Relaxed point defects in ZnGeF6 (R-3)

Each is one defect in a periodic cell, named by the atoms that it adds and removes. Nearby atoms may have rearranged, and its site needn't be the most stable one. Unless it was free, the lattice is the bulk crystal's, which may come from another functional.

One Zn vacancy (F114Ge19Zn18, charge -2), relaxed in r2SCAN:
151
Lattice="7.4426 10.0263 4.4269 12.4044 -1.4323 -4.4269 -4.9617 11.4587 -4.4269" pbc="T T T"
F 8.45 8.615 -7.649
F 5.72 9.861 -7.646
F 8.162 11.602 -7.647
Ge 4.973 8.647 -6.667
Ge 9.872 8.576 -6.667
Ge 7.484 12.855 -6.667
F 8.906 4.158 -5.575
F 6.799 5.619 -5.572
F 4.123 7.403 -5.605
F 11.373 8.461 -5.603
F 1.63 11.691 -5.575
F 11.58 11.67 -5.573
F 3.949 12.786 -5.573
F 6.832 14.211 -5.603
F 11.792 14.225 -5.573
F 9.123 7.33 -5.536
F 6.408 8.483 -5.547
F 4.267 9.917 -5.534
F 9.296 9.9 -5.548
F 6.624 11.693 -5.548
F 8.936 12.829 -5.535
Zn 2.512 7.173 -4.453
Zn 7.447 7.185 -4.459
Zn 12.379 7.181 -4.453
Zn 4.98 11.442 -4.459
Zn 9.901 11.45 -4.459
Zn 7.438 15.722 -4.452
Zn 9.942 2.818 -4.43
Zn -0.049 11.465 -4.43
Zn 12.436 15.794 -4.43
F 5.583 4.39 -3.252
F 10.535 4.397 -3.272
F 3.49 5.855 -3.264
F 13.393 5.865 -3.273
F 5.812 6.943 -3.258
F 10.765 6.95 -3.252
F 0.865 6.953 -3.273
F 3.118 8.687 -3.254
F 8.081 8.687 -3.251
F 13.032 8.687 -3.264
F 5.965 10.144 -3.251
F 1.023 10.163 -3.271
F 10.929 10.155 -3.259
F 8.284 11.247 -3.251
F 13.254 11.232 -3.251
F 5.59 12.98 -3.259
F 8.447 14.441 -3.253
F 3.493 14.453 -3.251
F 5.808 15.536 -3.263
F 10.773 15.517 -3.271
F 8.071 17.259 -3.274
F 8.067 0.105 -3.24
F 5.971 1.561 -3.249
F 10.921 1.583 -3.221
F 8.282 2.659 -3.243
F 13.248 2.712 -3.238
F 8.432 5.863 -3.247
F -1.792 8.655 -3.239
F -1.607 11.235 -3.22
F 3.343 11.251 -3.247
F 0.644 12.982 -3.244
F 10.555 12.964 -3.248
F 15.509 12.982 -3.249
F -1.46 14.447 -3.238
F 13.404 14.436 -3.244
F 0.85 15.532 -3.248
F 15.724 15.526 -3.239
F 13.017 17.26 -3.222
F 10.875 18.71 -3.24
Ge 7.44 1.444 -2.195
Ge 0.01 5.737 -2.232
Ge 4.959 5.738 -2.208
Ge 9.914 5.731 -2.217
Ge 14.873 5.732 -2.231
Ge 2.489 10.033 -2.218
Ge 7.443 10.026 -2.213
Ge 12.397 10.018 -2.209
Ge 0.013 14.318 -2.194
Ge 4.973 14.32 -2.208
Ge 9.927 14.312 -2.218
Ge 14.876 14.313 -2.195
Ge 7.446 18.607 -2.231
F 4.011 1.341 -1.186
F 1.87 2.791 -1.203
F 6.815 2.792 -1.153
F -0.838 4.525 -1.188
F 4.114 4.533 -1.155
F 9.078 4.515 -1.163
F 14.037 4.518 -1.177
F 1.482 5.615 -1.182
F 6.44 5.609 -1.173
F 11.393 5.597 -1.174
F 16.346 5.604 -1.187
F -0.623 7.068 -1.177
F 4.332 7.087 -1.179
F 9.297 7.071 -1.166
F 14.242 7.068 -1.182
F 1.633 8.818 -1.175
F 6.602 8.804 -1.176
F 11.543 8.8 -1.18
F 16.496 8.816 -1.204
F 3.958 9.896 -1.167
F 8.921 9.908 -1.175
F 13.863 9.887 -1.155
F 1.854 11.363 -1.162
F 6.806 11.364 -1.175
F 11.768 11.363 -1.173
F 16.68 11.395 -1.186
F 4.122 13.101 -1.174
F 9.074 13.107 -1.168
F 14.021 13.098 -1.154
F 1.493 14.184 -1.152
F 6.455 14.189 -1.179
F 11.397 14.195 -1.163
F 4.351 15.654 -1.154
F 9.303 15.659 -1.175
F 1.638 17.338 -1.188
F 6.604 17.392 -1.183
F 3.964 18.468 -1.205
F 8.915 18.489 -1.177
F 6.82 19.946 -1.187
Zn 2.45 4.257 0.004
Zn 7.448 4.328 0.027
Zn 4.985 8.601 0.033
Zn 9.905 8.609 0.033
Zn 14.935 8.586 0.004
Zn 2.509 12.868 0.026
Zn 7.438 12.866 0.032
Zn 12.373 12.877 0.026
Zn 4.944 17.234 0.004
F 3.094 5.825 1.148
F 5.949 7.221 1.108
F 10.937 7.266 1.146
F 3.306 8.381 1.147
F 8.261 8.358 1.121
F 13.256 8.36 1.149
F 10.618 10.134 1.109
F 5.59 10.151 1.12
F 8.478 11.569 1.121
F 5.762 12.722 1.109
F 8.087 14.432 1.146
F 5.98 15.893 1.148
F 8.054 5.839 1.177
F 3.513 11.589 1.179
F 10.763 12.648 1.179
Ge 7.402 7.196 2.24
Ge 9.913 11.404 2.241
Ge 5.015 11.475 2.24
F 6.723 8.448 3.221
F 9.166 10.191 3.22
F 6.439 11.435 3.22

One F vacancy (F113Ge19Zn19, charge -1), loosely relaxed in r2SCAN:
151
Lattice="7.4426 10.0263 4.4269 12.4044 -1.4323 -4.4269 -4.9617 11.4587 -4.4269" pbc="T T T"
Zn 7.616 10.706 -8.341
F 8.452 8.897 -7.68
F 5.817 9.817 -7.697
Ge 7.512 12.641 -6.832
Ge 4.976 8.609 -6.662
Ge 9.911 8.623 -6.65
F 9.018 12.694 -5.653
F 6.94 14.057 -5.698
F 8.909 4.166 -5.592
F 6.809 5.635 -5.588
F 4.132 7.381 -5.61
F 9.049 7.387 -5.64
F 6.437 8.486 -5.591
F 11.388 8.453 -5.605
F 4.301 9.92 -5.606
F 9.308 9.932 -5.556
F 1.627 11.671 -5.6
F 11.608 11.655 -5.58
F 3.919 12.785 -5.576
F 11.787 14.219 -5.591
F 6.593 11.582 -5.515
Zn 4.985 11.449 -4.453
Zn 7.426 15.591 -4.544
Zn 9.911 2.841 -4.42
Zn 2.496 7.16 -4.447
Zn 7.437 7.183 -4.435
Zn 12.399 7.161 -4.431
Zn 0.006 11.441 -4.439
Zn 9.927 11.498 -4.422
Zn 12.418 15.768 -4.438
F 8.052 0.106 -3.257
F 8.22 2.677 -3.268
F 13.271 2.651 -3.339
F 5.584 4.397 -3.254
F 10.528 4.429 -3.313
F 3.486 5.857 -3.26
F 8.429 5.884 -3.256
F 13.424 5.863 -3.268
F 0.843 6.959 -3.285
F 5.8 6.95 -3.26
F 10.764 6.967 -3.253
F -1.894 8.73 -3.296
F 3.118 8.679 -3.263
F 8.083 8.692 -3.253
F 13.024 8.689 -3.256
F 1.019 10.139 -3.264
F 10.927 10.162 -3.255
F 3.34 11.232 -3.262
F 0.652 12.969 -3.259
F 15.51 12.985 -3.258
F -1.448 14.436 -3.266
F 3.486 14.441 -3.258
F 8.472 14.414 -3.266
F 13.404 14.444 -3.252
F 0.85 15.532 -3.255
F 5.819 15.5 -3.293
F 10.781 15.535 -3.257
F 15.726 15.534 -3.257
F 8.023 17.215 -3.308
F 10.936 18.738 -3.28
F 5.937 1.547 -3.246
F 10.782 1.586 -3.245
F 5.955 10.126 -3.22
F 8.292 11.249 -3.228
F 13.252 11.24 -3.244
F -1.601 11.276 -3.232
F 5.591 12.965 -3.241
F 10.603 12.982 -3.227
F 13.047 17.273 -3.248
Ge 7.437 18.563 -2.254
Ge 7.426 1.449 -2.208
Ge 0.005 5.744 -2.227
Ge 4.959 5.74 -2.207
Ge 9.916 5.729 -2.224
Ge 14.895 5.745 -2.213
Ge 2.494 10.021 -2.216
Ge 7.443 10.027 -2.204
Ge 12.393 10.027 -2.205
Ge 0.016 14.309 -2.21
Ge 4.967 14.314 -2.22
Ge 9.936 14.322 -2.209
Ge 14.879 14.322 -2.209
F 1.848 2.835 -1.188
F 6.781 2.784 -1.155
F -0.843 4.535 -1.191
F 4.108 4.528 -1.162
F 9.065 4.509 -1.186
F 14.068 4.517 -1.177
F 1.487 5.65 -1.196
F 6.435 5.612 -1.169
F 11.395 5.555 -1.196
F 16.367 5.629 -1.162
F -0.635 7.089 -1.189
F 4.329 7.082 -1.169
F 9.301 7.061 -1.163
F 14.25 7.08 -1.174
F 1.64 8.81 -1.17
F 6.613 8.802 -1.154
F 11.544 8.817 -1.155
F 16.514 8.804 -1.168
F 3.962 9.892 -1.163
F 8.922 9.911 -1.158
F 13.868 9.903 -1.162
F 1.859 11.357 -1.166
F 11.765 11.362 -1.151
F 16.698 11.365 -1.186
F 4.124 13.104 -1.161
F 9.09 13.109 -1.157
F 14.025 13.108 -1.166
F 1.496 14.189 -1.164
F 6.444 14.197 -1.169
F 4.341 15.654 -1.18
F 9.292 15.66 -1.176
F 1.64 17.363 -1.171
F 6.599 17.37 -1.18
F 3.969 18.482 -1.171
F 8.923 18.451 -1.218
F 6.841 19.917 -1.187
F 3.933 1.306 -1.138
F 6.808 11.36 -1.146
F 11.401 14.212 -1.144
Zn 2.474 4.341 0.03
Zn 7.449 4.312 0.015
Zn 4.986 8.599 0.025
Zn 9.899 8.592 0.019
Zn 14.892 8.598 0
Zn 2.494 12.875 0.014
Zn 7.442 12.889 0.009
Zn 12.393 12.891 0.019
Zn 4.951 17.189 -0.018
F 13.242 8.334 1.138
F 8.08 14.433 1.15
F 8.063 5.841 1.186
F 3.155 5.861 1.163
F 5.958 7.256 1.15
F 10.915 7.262 1.152
F 3.326 8.405 1.171
F 8.277 8.375 1.16
F 5.617 10.127 1.183
F 3.511 11.57 1.167
F 8.432 11.578 1.184
F 10.757 12.627 1.171
F 5.818 12.677 1.186
F 5.967 15.896 1.156
F 10.489 10.071 1.27
Ge 4.984 11.453 2.241
Ge 7.419 7.193 2.25
Ge 9.885 11.461 2.259
F 6.794 8.486 3.269
F 6.433 11.354 3.306
F 8.993 10.374 3.399
